Relaxed point defects in YNbO4 (C2/c)

Each is one defect in a periodic cell, named by the atoms that it adds and removes. Nearby atoms may have rearranged, and its site needn't be the most stable one. Unless it was free, the lattice is the bulk crystal's, which may come from another functional.

F in place of one O atom (FNb10O39Y10, charge -1), loosely relaxed in r2SCAN:
60
Lattice="7.2411 5.4922 3.7761 7.2411 -5.4922 3.7761 3.2286 5.4922 -7.6013" pbc="T T T"
O 3.998 5.137 -6.489
O 5.718 3.154 -5.093
O 6.131 5.817 -4.957
Y 7.831 4.015 -4.803
Nb 4.251 4.275 -4.782
O 2.796 3.164 -4.429
O 7.532 2.332 -3.173
O 11.096 7.78 -3.174
O 11.523 5.121 -3.011
Nb 6.095 1.169 -2.872
Y 9.585 1.386 -2.9
Nb 9.609 6.657 -2.872
O 7.774 5.247 -2.799
O 8.193 7.861 -2.582
O 4.66 2.343 -2.52
O 11.66 2.32 -2.509
F 9.324 3.248 -1.318
O 6.292 0.379 -1.107
O 9.773 5.842 -1.117
Y 7.927 -1.415 -0.986
Y 4.345 4.07 -0.988
Y 11.453 4.111 -0.96
Nb 15.055 4.297 -1.008
Nb 7.594 4.678 -0.879
O 9.519 0.383 -0.846
O 13.094 5.845 -0.839
O 2.542 0.341 -0.73
O 13.548 3.179 -0.702
O 6.461 3.248 -0.529
O 11.184 2.332 0.531
O 4.157 2.328 0.618
O 11.63 -0.337 0.707
O 4.661 -0.357 0.793
Y 13.32 1.449 0.821
O 15.126 5.148 0.762
Nb 9.771 1.155 0.915
Y 6.259 1.41 0.938
Nb 2.684 1.232 0.962
O 8.267 5.21 0.979
Y 9.801 6.91 0.956
O 7.918 -0.366 1.076
O 11.441 5.167 1.093
O 8.348 2.305 1.275
O 13.084 3.206 2.391
O 9.519 -2.358 2.518
O 6.004 3.102 2.528
O 9.972 0.314 2.666
Nb 8.085 -1.17 2.846
O 13.116 0.393 2.802
Nb 11.651 4.309 2.839
Y 8.101 4.043 2.87
O 6.284 0.308 2.966
O 10.201 3.16 3.143
O 6.681 -2.374 3.157
O 14.976 2.316 4.25
Nb 13.68 1.026 4.686
Y 10.056 1.421 4.715
O 11.576 -0.414 4.855
O 12.098 2.258 5.043
O 13.578 0.232 6.532

F in place of one O atom (FNb10O39Y10, charge -2, atomic moments summing to 0.9 μB), loosely relaxed in r2SCAN:
60
Lattice="7.2411 5.4922 3.7761 7.2411 -5.4922 3.7761 3.2286 5.4922 -7.6013" pbc="T T T"
O 3.998 5.14 -6.495
O 5.722 3.156 -5.099
O 6.125 5.81 -4.952
Y 7.849 4.004 -4.816
Nb 4.255 4.275 -4.79
O 2.803 3.166 -4.434
O 7.531 2.33 -3.186
O 11.099 7.773 -3.191
O 11.533 5.111 -3.011
Nb 6.094 1.171 -2.859
Y 9.581 1.391 -2.909
Nb 9.595 6.642 -2.873
O 7.784 5.259 -2.803
O 8.193 7.871 -2.56
O 4.65 2.338 -2.533
O 11.658 2.314 -2.495
F 9.339 3.237 -1.317
O 6.288 0.365 -1.103
O 9.795 5.842 -1.117
Y 7.931 -1.426 -0.973
Y 4.362 4.065 -0.982
Y 11.449 4.109 -0.955
Nb 15.057 4.308 -1.004
O 9.519 0.388 -0.855
Nb 7.59 4.716 -0.843
O 13.089 5.853 -0.828
O 2.547 0.342 -0.723
O 13.548 3.184 -0.684
O 6.417 3.223 -0.545
O 11.19 2.328 0.534
O 4.144 2.327 0.633
O 11.611 -0.344 0.696
O 4.66 -0.35 0.793
Y 13.339 1.438 0.837
O 15.124 5.158 0.771
Nb 9.767 1.159 0.908
Y 6.259 1.435 0.917
Nb 2.679 1.226 0.969
O 8.311 5.2 0.996
Y 9.792 6.916 0.954
O 7.935 -0.344 1.065
O 11.449 5.157 1.105
O 8.349 2.317 1.265
O 13.091 3.201 2.393
O 9.524 -2.356 2.527
O 5.999 3.096 2.526
O 9.959 0.319 2.661
Nb 8.089 -1.159 2.837
O 13.031 0.388 2.777
O 6.298 0.297 2.945
Y 8.084 4.037 2.871
Nb 11.654 4.294 2.851
O 10.189 3.162 3.133
O 6.685 -2.364 3.183
O 14.998 2.355 4.293
Nb 13.714 0.978 4.632
Y 10.068 1.429 4.71
O 11.544 -0.42 4.864
O 12.091 2.277 5.017
O 13.58 0.229 6.525

F in place of one O atom (FNb10O39Y10, atomic moments summing to 0.9 μB), loosely relaxed in r2SCAN:
60
Lattice="7.2411 5.4922 3.7761 7.2411 -5.4922 3.7761 3.2286 5.4922 -7.6013" pbc="T T T"
O 4.014 5.13 -6.496
O 5.693 3.158 -5.082
O 6.125 5.828 -4.937
Y 7.792 4.08 -4.78
Nb 4.237 4.295 -4.757
O 2.784 3.16 -4.42
O 7.549 2.345 -3.162
O 11.073 7.801 -3.203
O 11.548 5.132 -3.027
Nb 6.092 1.207 -2.851
Y 9.625 1.377 -2.906
Nb 9.608 6.661 -2.87
O 7.752 5.199 -2.787
O 4.623 2.326 -2.536
O 11.694 2.32 -2.526
O 8.177 7.832 -2.537
F 9.42 3.169 -1.389
O 6.292 0.338 -1.134
O 9.819 5.798 -1.14
Y 7.93 -1.413 -0.976
Y 4.39 4.053 -0.957
Y 11.511 4.106 -0.967
Nb 15.035 4.304 -0.995
Nb 7.791 4.466 -0.976
O 2.492 0.337 -0.782
O 9.566 0.363 -0.832
O 6.046 5.821 -0.822
O 13.122 5.843 -0.812
O 13.571 3.168 -0.661
O 6.416 3.165 -0.567
O 11.208 2.335 0.545
O 4.128 2.335 0.636
O 15.218 5.145 0.746
O 4.616 -0.344 0.772
O 11.674 -0.34 0.751
O 8.094 5.198 0.845
Nb 2.683 1.195 0.944
Nb 9.783 1.164 0.925
Y 6.252 1.436 0.911
Y 13.322 1.427 0.882
Y 9.764 6.894 0.927
O 7.917 -0.337 1.082
O 11.414 5.149 1.083
O 8.365 2.348 1.215
O 9.524 -2.347 2.499
O 6.003 3.15 2.516
O 13.069 3.157 2.464
O 9.993 0.338 2.67
Nb 8.091 -1.179 2.831
Y 8.098 4.061 2.826
Nb 11.631 4.307 2.818
O 6.245 0.331 2.976
O 6.652 -2.343 3.154
O 10.19 3.154 3.155
O 14.916 2.342 4.361
Nb 13.498 1.174 4.72
Y 9.941 1.411 4.722
O 11.594 -0.34 4.875
O 12.047 2.32 5.047
O 13.649 0.332 6.468

F in place of one O atom (FNb24O95Y24, charge +1), relaxed in r2SCAN:
144
Lattice="0.4703 -5.4922 11.3873 -7.0843 10.9844 0.0196 -7.0843 -10.9844 0.0196" pbc="T T T"
O -6.486 -3.172 0.648
O -2.92 2.321 0.645
O -6.481 7.825 0.63
O -10.032 2.331 0.658
O -6.035 -5.838 0.821
O -2.485 -0.36 0.772
O -9.572 -0.348 0.814
O -6.011 5.148 0.807
Y -7.93 -9.627 0.91
Y -11.48 -4.06 0.945
Nb -7.934 -4.312 0.972
Y -4.385 -4.08 0.957
Nb -11.487 1.197 0.988
Nb -4.383 1.185 0.954
Y -7.931 1.403 0.97
Nb -7.928 6.68 0.966
O -9.851 -5.838 1.116
O -13.385 -0.357 1.14
O -6.294 -0.351 1.132
O -9.833 5.147 1.145
O -5.871 -8.657 1.316
O -9.384 -3.172 1.307
O -2.293 -3.165 1.282
O -5.832 2.328 1.298
F -8.2 -7.81 2.489
O -4.632 -2.333 2.53
O -8.172 3.156 2.541
O -11.725 -2.35 2.56
O -7.795 -5.218 2.707
O -11.272 0.34 2.711
O -4.173 0.35 2.69
O -7.707 5.83 2.702
Y -2.542 -1.407 2.846
Y -6.039 -6.884 2.874
Nb -9.781 -6.511 2.909
Y -9.626 -1.414 2.874
Nb -13.167 -1.188 2.878
Nb -6.085 -1.196 2.863
Y -6.114 4.064 2.853
Nb -9.621 4.304 2.872
O -8.002 -10.607 3.011
O -11.414 -5.175 3.042
O -4.449 -5.152 3.024
O -7.989 0.337 3.036
O -3.989 -7.822 3.186
O -7.533 -2.351 3.191
O -0.451 -2.322 3.175
O -3.969 3.166 3.17
O -6.357 -8.642 4.384
O -2.786 -3.158 4.423
O -6.318 2.334 4.427
O -9.876 -3.162 4.456
O -5.887 -11.324 4.593
O -9.426 -5.814 4.647
O -2.324 -5.835 4.581
O -5.868 -0.348 4.592
Nb -7.779 -9.81 4.767
Nb -11.328 -4.277 4.834
Nb -4.235 -4.298 4.759
Y -7.768 -4.071 4.778
Nb -7.774 1.189 4.764
Y -11.328 1.409 4.773
Y -4.229 1.399 4.76
Y -7.785 6.908 4.759
O -6.148 -5.832 4.922
O -9.688 -0.347 4.936
O -2.584 -0.34 4.916
O -6.085 5.168 4.902
O -9.212 -8.633 5.052
O -5.686 -3.158 5.088
O -12.778 -3.144 5.11
O -9.228 2.327 5.09
O -4.489 -7.825 6.311
O -8.023 -2.335 6.337
O -0.935 -2.338 6.318
O -4.466 3.17 6.314
O -7.563 -10.639 6.507
O -4.025 -5.15 6.483
O -11.1 -5.123 6.534
O -7.564 0.343 6.494
Y -2.389 -6.912 6.641
Nb -2.384 -1.196 6.648
Nb -5.925 4.301 6.648
Y -5.934 -12.386 6.67
Y -9.459 -6.917 6.696
Nb -5.931 -6.68 6.659
Y -5.93 -1.413 6.661
Nb -9.474 -1.191 6.667
O -7.832 -5.153 6.833
O -11.38 0.343 6.843
O -4.289 0.342 6.812
O -7.822 5.828 6.806
O -7.376 -7.833 6.983
O -10.925 -2.34 6.992
O -3.835 -2.338 6.978
O -7.372 3.158 6.972
O -9.709 -8.659 8.233
O -13.256 -3.164 8.25
O -6.171 -3.164 8.23
O -9.712 2.327 8.232
O -5.715 -5.844 8.391
O -2.171 -0.356 8.381
O -9.261 -0.35 8.401
O -5.705 5.138 8.377
Nb -0.535 -4.31 8.519
Y -4.08 -4.087 8.55
Nb -4.076 1.183 8.546
Nb -4.077 -9.797 8.555
Y -7.619 -9.577 8.567
Nb -7.622 -4.302 8.565
Y -11.162 -4.073 8.597
Y -7.619 1.405 8.556
O -5.986 -11.335 8.736
O -9.529 -5.837 8.74
O -2.439 -5.844 8.699
O -5.978 -0.353 8.725
O -5.529 -8.657 8.883
O -9.069 -3.158 8.9
O -1.983 -3.171 8.867
O -5.525 2.326 8.87
O -7.864 -7.829 10.138
O -4.316 -2.342 10.13
O -7.861 3.149 10.123
O -11.408 -2.331 10.167
O -3.868 -10.646 10.289
O -7.409 -5.15 10.295
O -0.318 -5.163 10.252
O -3.863 0.34 10.277
Nb -2.231 -6.698 10.427
Y -2.23 -1.429 10.431
Y -5.767 4.071 10.439
Nb -5.771 -12.173 10.468
Y -5.771 -6.908 10.456
Nb -9.309 -6.682 10.47
Y -9.307 -1.413 10.469
Nb -5.763 -1.194 10.458
O -7.68 -10.642 10.635
O -4.129 -5.153 10.611
O -11.224 -5.146 10.646
O -7.668 0.341 10.626
O -7.219 -13.322 10.795
O -10.761 -7.83 10.791
O -3.682 -7.835 10.77
O -7.214 -2.333 10.795

F in place of one O atom (FNb10O39Y10, charge +1), loosely relaxed in HSE06:
60
Lattice="7.2411 5.4922 3.7761 7.2411 -5.4922 3.7761 3.2286 5.4922 -7.6013" pbc="T T T"
O 4.017 5.13 -6.484
O 5.674 3.17 -5.08
O 6.126 5.84 -4.945
Y 7.766 4.076 -4.777
Nb 4.238 4.308 -4.753
O 2.796 3.174 -4.414
O 7.545 2.306 -3.184
O 11.065 7.792 -3.2
O 11.522 5.137 -3.035
Nb 6.092 1.185 -2.866
Y 9.631 1.364 -2.905
Nb 9.619 6.665 -2.872
O 7.703 5.155 -2.727
O 4.652 2.319 -2.516
O 11.7 2.314 -2.528
O 8.182 7.798 -2.537
F 9.345 3.198 -1.353
O 6.305 0.35 -1.142
O 9.765 5.774 -1.144
Y 7.931 -1.42 -0.974
Y 4.347 4.062 -0.966
Y 11.525 4.105 -0.971
Nb 15.035 4.305 -1.006
Nb 7.77 4.488 -0.937
O 2.489 0.344 -0.779
O 9.557 0.368 -0.814
O 6.144 5.812 -0.806
O 13.126 5.831 -0.825
O 13.585 3.176 -0.674
O 6.512 3.188 -0.646
O 11.191 2.329 0.53
O 4.141 2.324 0.607
O 15.237 5.126 0.723
O 4.611 -0.346 0.763
O 11.683 -0.334 0.755
O 8.132 5.169 0.794
Nb 2.689 1.198 0.939
Nb 9.782 1.164 0.929
Y 6.245 1.401 0.939
Y 13.307 1.445 0.87
Y 9.794 6.917 0.933
O 7.891 -0.348 1.107
O 11.421 5.154 1.082
O 8.357 2.326 1.221
O 9.52 -2.329 2.501
O 6.006 3.176 2.49
O 13.059 3.165 2.469
O 9.999 0.335 2.667
Nb 8.078 -1.188 2.834
Y 8.109 4.053 2.848
Nb 11.631 4.314 2.816
O 6.191 0.34 3.005
O 10.197 3.168 3.149
O 6.64 -2.329 3.159
O 14.914 2.319 4.38
Y 9.934 1.414 4.718
Nb 13.475 1.208 4.75
O 11.635 -0.326 4.863
O 12.033 2.326 5.048
O 13.7 0.356 6.448

F in place of one O atom (FNb10O39Y10, atomic moments summing to 0.9 μB), loosely relaxed in HSE06:
60
Lattice="7.2411 5.4922 3.7761 7.2411 -5.4922 3.7761 3.2286 5.4922 -7.6013" pbc="T T T"
O 4.016 5.122 -6.49
O 5.683 3.173 -5.085
O 6.124 5.832 -4.938
Y 7.79 4.082 -4.784
Nb 4.236 4.306 -4.758
O 2.792 3.178 -4.414
O 7.542 2.328 -3.165
O 11.065 7.784 -3.206
O 11.546 5.126 -3.031
Nb 6.091 1.193 -2.855
Y 9.63 1.367 -2.911
Nb 9.61 6.655 -2.874
O 7.759 5.19 -2.779
O 4.632 2.308 -2.532
O 11.702 2.304 -2.522
O 8.189 7.814 -2.533
F 9.422 3.182 -1.397
O 6.289 0.343 -1.14
O 9.818 5.805 -1.147
Y 7.93 -1.413 -0.976
Y 4.384 4.052 -0.955
Y 11.527 4.106 -0.966
Nb 15.037 4.319 -0.992
Nb 7.785 4.464 -0.972
O 2.493 0.341 -0.778
O 9.567 0.37 -0.827
O 6.056 5.829 -0.818
O 13.124 5.85 -0.809
O 13.586 3.184 -0.653
O 6.409 3.176 -0.56
O 11.199 2.319 0.539
O 4.115 2.317 0.633
O 11.675 -0.345 0.747
O 15.219 5.142 0.744
O 4.614 -0.349 0.765
O 8.085 5.193 0.839
Nb 2.681 1.181 0.946
Nb 9.785 1.152 0.926
Y 6.249 1.439 0.91
Y 13.323 1.43 0.881
Y 9.76 6.894 0.927
O 7.917 -0.339 1.086
O 11.41 5.144 1.085
O 8.374 2.332 1.217
O 9.512 -2.331 2.494
O 5.995 3.168 2.512
O 13.061 3.174 2.458
O 9.991 0.343 2.666
Nb 8.09 -1.167 2.828
Y 8.098 4.064 2.825
Nb 11.631 4.316 2.816
O 6.246 0.338 2.981
O 6.658 -2.322 3.164
O 10.198 3.171 3.159
O 14.904 2.328 4.361
Nb 13.498 1.165 4.722
Y 9.942 1.412 4.721
O 11.596 -0.345 4.881
O 12.056 2.303 5.049
O 13.651 0.34 6.463

F in place of one O atom (FNb10O39Y10, charge -1), loosely relaxed in HSE06:
60
Lattice="7.2411 5.4922 3.7761 7.2411 -5.4922 3.7761 3.2286 5.4922 -7.6013" pbc="T T T"
O 3.999 5.129 -6.485
O 5.708 3.169 -5.098
O 6.129 5.824 -4.961
Y 7.832 4.013 -4.805
Nb 4.253 4.287 -4.783
O 2.806 3.182 -4.422
O 7.525 2.312 -3.179
O 11.085 7.763 -3.181
O 11.522 5.114 -3.015
Nb 6.096 1.156 -2.871
Y 9.587 1.378 -2.905
Nb 9.606 6.645 -2.873
O 7.773 5.245 -2.797
O 8.205 7.848 -2.575
O 4.668 2.328 -2.514
O 11.669 2.304 -2.505
F 9.325 3.263 -1.324
O 6.292 0.385 -1.111
O 9.775 5.848 -1.123
Y 7.927 -1.417 -0.984
Y 4.346 4.075 -0.985
Y 11.46 4.113 -0.958
Nb 15.057 4.307 -1.006
Nb 7.589 4.692 -0.882
O 9.515 0.389 -0.842
O 13.097 5.852 -0.832
O 2.54 0.346 -0.725
O 13.561 3.19 -0.695
O 6.465 3.27 -0.52
O 11.178 2.317 0.527
O 4.146 2.311 0.611
O 11.629 -0.341 0.702
O 4.663 -0.364 0.788
Y 13.325 1.448 0.825
O 15.124 5.142 0.758
Nb 9.771 1.144 0.912
Y 6.258 1.411 0.936
Nb 2.683 1.219 0.962
O 8.252 5.215 0.974
Y 9.797 6.906 0.953
O 7.92 -0.371 1.081
O 11.44 5.165 1.098
O 8.357 2.289 1.278
O 13.074 3.223 2.388
O 9.511 -2.342 2.511
O 5.992 3.114 2.522
O 9.972 0.318 2.66
Nb 8.085 -1.158 2.846
O 13.123 0.396 2.807
Nb 11.65 4.321 2.839
Y 8.095 4.046 2.866
O 6.287 0.311 2.97
O 10.207 3.178 3.147
O 6.69 -2.354 3.167
O 14.968 2.299 4.244
Nb 13.681 1.017 4.687
Y 10.062 1.42 4.714
O 11.578 -0.423 4.863
O 12.102 2.242 5.045
O 13.577 0.236 6.527

F in place of one O atom (FNb10O39Y10, charge -2, atomic moments summing to 0.9 μB), loosely relaxed in HSE06:
60
Lattice="7.2411 5.4922 3.7761 7.2411 -5.4922 3.7761 3.2286 5.4922 -7.6013" pbc="T T T"
O 3.996 5.129 -6.492
O 5.709 3.171 -5.102
O 6.12 5.814 -4.955
Y 7.845 4 -4.821
Nb 4.253 4.285 -4.788
O 2.808 3.185 -4.429
O 7.526 2.31 -3.191
O 11.076 7.753 -3.192
O 11.53 5.099 -3.017
Nb 6.095 1.162 -2.859
Y 9.585 1.382 -2.916
Nb 9.593 6.63 -2.871
O 7.787 5.266 -2.805
O 8.214 7.857 -2.561
O 4.657 2.32 -2.53
O 11.668 2.295 -2.494
F 9.357 3.252 -1.327
O 6.288 0.367 -1.109
O 9.816 5.862 -1.123
Y 7.931 -1.427 -0.968
Y 4.369 4.067 -0.977
Y 11.465 4.106 -0.955
Nb 15.06 4.316 -1.003
O 9.513 0.395 -0.851
Nb 7.591 4.715 -0.842
O 13.092 5.86 -0.82
O 2.541 0.348 -0.721
O 13.567 3.197 -0.675
O 6.398 3.228 -0.536
O 11.185 2.31 0.533
O 4.13 2.31 0.633
O 11.608 -0.348 0.692
O 4.66 -0.355 0.786
Y 13.343 1.431 0.846
O 15.128 5.15 0.764
Nb 9.766 1.148 0.907
Y 6.257 1.444 0.908
Nb 2.679 1.213 0.969
O 8.295 5.21 0.988
Y 9.79 6.92 0.954
O 7.933 -0.349 1.071
O 11.446 5.15 1.111
O 8.357 2.303 1.267
O 13.085 3.215 2.392
O 9.516 -2.337 2.524
O 5.985 3.111 2.523
O 9.955 0.327 2.655
Nb 8.089 -1.151 2.837
O 13.037 0.385 2.781
Nb 11.655 4.303 2.849
Y 8.08 4.04 2.865
O 6.301 0.309 2.955
O 10.193 3.182 3.137
O 6.692 -2.343 3.19
O 14.998 2.35 4.296
Nb 13.721 0.975 4.627
Y 10.074 1.431 4.71
O 11.539 -0.43 4.875
O 12.081 2.266 5.02
O 13.582 0.227 6.519

Hf in place of one Y atom (HfNb10O40Y9, atomic moments summing to 0.9 μB), loosely relaxed in r2SCAN:
60
Lattice="7.2411 5.4922 3.7761 7.2411 -5.4922 3.7761 3.2286 5.4922 -7.6013" pbc="T T T"
O 3.903 5.169 -6.491
O 5.693 3.138 -5.071
O 6.091 5.803 -4.901
Y 7.783 4.06 -4.763
Nb 4.251 4.31 -4.777
O 2.772 3.207 -4.414
O 7.707 2.23 -3.241
O 11.074 7.814 -3.185
O 11.54 5.136 -3.033
Nb 6.108 1.174 -2.87
Hf 9.627 1.435 -2.872
Nb 9.621 6.673 -2.874
O 7.716 5.143 -2.722
O 8.172 7.817 -2.561
O 11.546 2.23 -2.505
O 4.623 2.336 -2.528
O 9.366 3.134 -1.418
O 6.294 0.327 -1.117
O 9.81 5.821 -1.137
Y 7.92 -1.397 -0.991
Y 4.394 4.051 -0.961
Y 11.462 4.053 -0.987
Nb 7.93 4.306 -0.983
Nb 15 4.309 -0.974
O 9.51 0.473 -0.918
O 2.49 0.322 -0.813
O 6.046 5.826 -0.804
O 13.156 5.803 -0.842
O 6.5 3.133 -0.685
O 13.557 3.141 -0.676
O 4.153 2.342 0.603
O 11.194 2.334 0.593
O 11.61 -0.33 0.74
O 15.343 5.168 0.741
O 4.61 -0.348 0.783
O 8.091 5.153 0.777
Nb 2.671 1.169 0.943
Nb 9.754 1.179 0.907
Y 6.215 1.426 0.919
Y 13.298 1.404 0.91
Y 9.802 6.913 0.931
O 7.924 -0.343 1.08
O 11.411 5.142 1.067
O 8.334 2.349 1.245
O 9.517 -2.355 2.541
O 6.009 3.206 2.49
O 13.073 3.162 2.461
O 9.97 0.333 2.658
Nb 8.093 -1.187 2.834
Y 8.099 4.095 2.841
Nb 11.629 4.32 2.814
O 6.218 0.329 2.988
O 10.189 3.159 3.167
O 6.661 -2.353 3.257
O 14.928 2.352 4.384
Nb 13.509 1.181 4.722
Y 9.962 1.404 4.72
O 11.648 -0.328 4.889
O 12.067 2.333 5.042
O 13.752 0.475 6.548

Hf in place of one Y atom (HfNb24O96Y23, charge +1), relaxed in r2SCAN:
144
Lattice="0.4703 -5.4922 11.3873 -7.0843 10.9844 0.0196 -7.0843 -10.9844 0.0196" pbc="T T T"
O -6.48 -3.176 0.642
O -2.799 2.225 0.622
O -6.483 7.833 0.646
O -10.045 2.34 0.657
O -6.012 -5.863 0.804
O -9.579 -0.334 0.811
O -2.358 -0.316 0.804
O -6.029 5.148 0.799
Hf -7.929 -9.577 0.971
Nb -7.931 -4.316 0.972
Y -11.477 -4.089 0.977
Y -4.385 -4.089 0.966
Nb -11.487 1.203 0.97
Nb -4.374 1.203 0.973
Y -7.931 1.412 0.972
Nb -7.931 6.685 0.971
O -9.85 -5.863 1.141
O -13.505 -0.316 1.138
O -6.283 -0.334 1.134
O -9.832 5.148 1.144
O -5.977 -8.759 1.301
O -9.381 -3.176 1.302
O -2.294 -3.151 1.277
O -5.817 2.34 1.285
O -8.182 -7.87 2.427
O -11.731 -2.317 2.532
O -4.629 -2.33 2.528
O -8.176 3.164 2.535
O -7.726 -5.176 2.701
O -11.297 0.337 2.683
O -4.164 0.34 2.673
O -7.717 5.849 2.708
Y -2.544 -1.405 2.847
O -8.035 -10.511 2.928
Y -6.094 -6.912 2.863
Nb -9.614 -6.7 2.865
Y -9.627 -1.416 2.871
Nb -13.177 -1.178 2.853
Nb -6.086 -1.196 2.862
Y -6.084 4.09 2.87
Nb -9.632 4.297 2.873
O -11.519 -5.158 3.047
O -4.447 -5.153 3.029
O -7.993 0.341 3.032
O -4.011 -7.842 3.141
O -3.98 3.138 3.142
O -7.535 -2.341 3.19
O -0.463 -2.292 3.189
O -6.343 -8.638 4.423
O -9.871 -3.167 4.439
O -2.785 -3.157 4.426
O -6.323 2.332 4.426
O -5.917 -11.311 4.561
O -9.404 -5.857 4.598
O -2.329 -5.844 4.585
O -5.859 -0.345 4.586
Nb -7.791 -9.777 4.742
Nb -11.319 -4.307 4.779
Nb -4.231 -4.304 4.761
Y -7.775 -4.086 4.77
Nb -7.779 1.196 4.76
Y -11.327 1.416 4.767
Y -4.233 1.416 4.754
Y -7.779 6.911 4.775
O -6.139 -5.842 4.929
O -9.696 -0.344 4.93
O -2.56 -0.326 4.893
O -6.142 5.149 4.936
O -9.223 -8.624 5.076
O -12.765 -3.154 5.099
O -5.682 -3.162 5.091
O -9.233 2.337 5.089
O -4.476 -7.823 6.321
O -8.019 -2.33 6.338
O -0.93 -2.321 6.318
O -4.479 3.169 6.326
O -7.566 -10.617 6.478
O -11.108 -5.145 6.518
O -4.01 -5.142 6.499
O -7.562 0.348 6.49
Y -5.929 -12.384 6.645
Nb -2.376 -1.177 6.642
Y -9.466 -6.898 6.679
Y -2.382 -6.899 6.66
Nb -5.922 -6.678 6.667
Y -5.921 -1.412 6.658
Nb -9.471 -1.19 6.663
Nb -5.928 4.312 6.67
O -7.828 -5.141 6.843
O -4.276 0.348 6.811
O -11.388 0.351 6.833
O -7.826 5.858 6.851
O -7.373 -7.818 6.997
O -10.923 -2.328 7.006
O -3.819 -2.325 6.988
O -7.376 3.167 6.99
O -9.707 -8.653 8.24
O -6.156 -3.155 8.245
O -13.255 -3.131 8.27
O -9.714 2.336 8.251
O -5.697 -5.835 8.403
O -2.157 -0.351 8.382
O -9.259 -0.342 8.396
O -5.745 5.166 8.417
Nb -4.077 -9.799 8.55
Y -7.614 -9.575 8.559
Nb -7.611 -4.294 8.573
Nb -0.516 -4.287 8.566
Y -11.16 -4.075 8.577
Y -4.062 -4.077 8.562
Nb -4.072 1.188 8.552
Y -7.615 1.416 8.557
O -5.992 -11.351 8.732
O -9.532 -5.835 8.748
O -2.39 -5.821 8.748
O -5.971 -0.35 8.728
O -5.522 -8.657 8.893
O -9.069 -3.159 8.905
O -1.962 -3.147 8.887
O -5.521 2.333 8.884
O -7.857 -7.833 10.142
O -7.844 3.2 10.121
O -11.413 -2.354 10.189
O -4.294 -2.35 10.17
O -3.878 -10.65 10.283
O -7.4 -5.15 10.3
O -3.855 0.338 10.282
O -0.272 -5.02 10.382
Y -2.211 -1.421 10.449
Nb -5.778 -12.191 10.466
Y -5.765 -6.907 10.461
Nb -9.305 -6.688 10.47
Nb -2.214 -6.67 10.475
Y -9.309 -1.401 10.461
Nb -5.757 -1.196 10.458
Y -5.764 4.086 10.463
O -7.666 -10.667 10.63
O -4.095 -5.154 10.646
O -7.674 0.356 10.622
O -11.229 -5.153 10.658
O -10.762 -7.822 10.803
O -3.661 -7.809 10.8
O -7.216 -2.327 10.796
O -7.208 -13.363 10.905

Hf in place of one Y atom (HfNb10O40Y9, charge +1), loosely relaxed in HSE06:
60
Lattice="7.2411 5.4922 3.7761 7.2411 -5.4922 3.7761 3.2286 5.4922 -7.6013" pbc="T T T"
O 3.898 5.159 -6.492
O 5.684 3.172 -5.075
O 6.101 5.827 -4.963
Y 7.793 4.062 -4.775
Nb 4.237 4.313 -4.781
O 2.787 3.209 -4.403
O 7.662 2.208 -3.216
O 11.065 7.792 -3.193
O 11.556 5.117 -3.039
Nb 6.095 1.196 -2.853
Hf 9.626 1.407 -2.875
Nb 9.624 6.659 -2.874
O 7.693 5.118 -2.711
O 8.184 7.793 -2.555
O 11.587 2.209 -2.533
O 4.66 2.328 -2.538
O 9.355 3.136 -1.422
O 6.304 0.339 -1.153
O 9.816 5.813 -1.143
Y 7.935 -1.413 -0.982
Y 4.39 4.097 -0.962
Y 11.456 4.063 -0.975
Nb 7.932 4.299 -0.984
Nb 15.013 4.312 -0.968
O 9.522 0.47 -0.909
O 2.473 0.34 -0.77
O 6.038 5.839 -0.791
O 13.146 5.827 -0.786
O 6.496 3.155 -0.681
O 13.565 3.171 -0.676
O 4.12 2.329 0.615
O 11.198 2.325 0.583
O 11.637 -0.332 0.719
O 15.348 5.158 0.743
O 4.603 -0.334 0.76
O 8.107 5.14 0.763
Nb 2.685 1.196 0.928
Nb 9.762 1.184 0.905
Y 6.24 1.416 0.928
Y 13.309 1.411 0.911
Y 9.781 6.909 0.924
O 7.912 -0.353 1.089
O 11.414 5.156 1.093
O 8.34 2.332 1.24
O 9.525 -2.338 2.533
O 5.994 3.208 2.479
O 13.075 3.178 2.462
O 9.983 0.347 2.644
Nb 8.09 -1.194 2.836
Y 8.086 4.08 2.834
Nb 11.631 4.303 2.814
O 6.205 0.321 2.996
O 10.187 3.179 3.166
O 6.666 -2.357 3.274
O 14.921 2.331 4.389
Nb 13.499 1.184 4.723
Y 9.953 1.411 4.718
O 11.625 -0.331 4.908
O 12.064 2.325 5.047
O 13.739 0.469 6.538

Hf in place of one Y atom (HfNb10O40Y9, atomic moments summing to 0.9 μB), relaxed in HSE06:
60
Lattice="7.2411 5.4922 3.7761 7.2411 -5.4922 3.7761 3.2286 5.4922 -7.6013" pbc="T T T"
O 3.923 5.139 -6.481
O 5.682 3.147 -5.064
O 6.088 5.813 -4.939
Nb 4.244 4.301 -4.775
Y 7.795 4.035 -4.75
O 2.768 3.223 -4.415
O 7.734 2.222 -3.284
O 11.069 7.796 -3.196
O 11.551 5.133 -3.038
Nb 6.094 1.157 -2.861
Hf 9.587 1.427 -2.884
Nb 9.621 6.669 -2.873
O 7.707 5.128 -2.714
O 11.591 2.209 -2.527
O 4.582 2.327 -2.457
O 8.179 7.8 -2.55
O 9.368 3.155 -1.413
O 6.244 0.303 -1.072
O 9.818 5.831 -1.144
Y 7.905 -1.392 -0.982
Y 4.398 4.056 -0.992
Y 11.478 4.078 -0.98
Nb 7.933 4.305 -0.985
Nb 14.986 4.341 -0.967
O 9.505 0.485 -0.912
O 13.2 5.788 -0.873
O 2.466 0.35 -0.767
O 6.061 5.826 -0.811
O 6.515 3.143 -0.683
O 13.57 3.154 -0.672
O 4.106 2.322 0.632
O 11.199 2.322 0.571
O 11.62 -0.324 0.72
O 15.358 5.168 0.75
O 4.561 -0.341 0.795
O 8.102 5.132 0.763
Nb 2.676 1.18 0.943
Nb 9.763 1.186 0.898
Y 6.223 1.41 0.927
Y 13.308 1.407 0.909
Y 9.813 6.928 0.933
O 7.915 -0.346 1.087
O 11.387 5.142 1.075
O 8.339 2.329 1.251
O 9.511 -2.33 2.544
O 5.982 3.231 2.484
O 13.063 3.164 2.455
O 9.981 0.348 2.639
Nb 8.096 -1.171 2.836
Y 8.088 4.082 2.836
Nb 11.653 4.337 2.811
O 6.204 0.333 2.997
O 10.203 3.199 3.167
O 6.687 -2.342 3.261
O 14.919 2.329 4.377
Nb 13.508 1.166 4.715
Y 9.97 1.404 4.711
O 11.674 -0.339 4.878
O 12.079 2.316 5.035
O 13.757 0.477 6.536
